Relaxed surfaces of Cd2TaN3 (Cmc21)

Miller indices refer to the conventional cell with roughly a = 10.5 Å, b = 6.1 Å, c = 5.6 Å. A slab's termination, or an adsorbate's site, needn't be the most stable one. Unless it was free, the lattice is the bulk crystal's, which may come from another functional.

A (100) slab (8 Cd, 12 N and 4 Ta atoms), relaxed in r2SCAN:
24
Lattice="5.701 0 0 0 6.1543 0 0 0 23.6742" pbc="T T F"
N 0.502 1.922 7.636
N 3.353 4.232 7.636
Cd 2.632 2.208 7.709
Cd 5.482 3.946 7.709
N 3.663 0.831 9.187
Ta 5.653 0.969 9.17
Ta 2.802 5.185 9.17
N 0.813 5.323 9.187
N 0.519 1.92 10.745
N 3.37 4.234 10.745
Cd 2.767 2.097 11.006
Cd 5.617 4.057 11.006
Cd 5.617 0.98 12.668
Cd 2.767 5.174 12.668
N 3.37 1.157 12.929
N 0.519 4.997 12.929
Ta 2.802 2.108 14.504
N 0.813 2.246 14.487
N 3.663 3.908 14.487
Ta 5.653 4.046 14.504
Cd 5.482 0.869 15.965
N 3.353 1.155 16.038
N 0.502 4.999 16.038
Cd 2.632 5.285 15.965
